Relaxed surfaces of CdAlAsSe (Pca21)

Miller indices refer to the conventional cell with roughly a = 7.1 Å, b = 8.4 Å, c = 6.8 Å. A slab's termination, or an adsorbate's site, needn't be the most stable one. Unless it was free, the lattice is the bulk crystal's, which may come from another functional.

A (010) slab (8 Al, 8 As, 8 Cd and 8 Se atoms), relaxed in r2SCAN:
32
Lattice="6.7739 0 0 0 7.1812 0 0 0 28.8451" pbc="T T F"
Se 2.752 0.372 7.049
Se 6.139 3.218 7.049
Cd 0.254 0.835 7.709
Cd 3.641 2.755 7.709
Al 6.698 4.171 9.2
Al 3.311 6.6 9.2
As 2.391 4.321 9.355
As 5.778 6.451 9.355
As 2.383 0.72 11.088
As 5.769 2.87 11.088
Al 6.691 0.596 11.213
Al 3.304 2.995 11.213
Cd 6.758 4.147 13.125
Cd 3.371 6.625 13.125
Se 2.663 4.041 13.307
Se 6.05 6.731 13.307
Se 2.663 0.45 15.538
Se 6.05 3.141 15.538
Cd 6.758 0.556 15.72
Cd 3.371 3.034 15.72
Al 6.691 4.186 17.632
Al 3.304 6.585 17.632
As 2.383 4.311 17.757
As 5.769 6.461 17.757
As 2.391 0.73 19.49
As 5.778 2.861 19.49
Al 6.698 0.581 19.645
Al 3.311 3.01 19.645
Cd 0.254 4.426 21.136
Cd 3.641 6.346 21.136
Se 2.752 3.963 21.796
Se 6.139 6.809 21.796
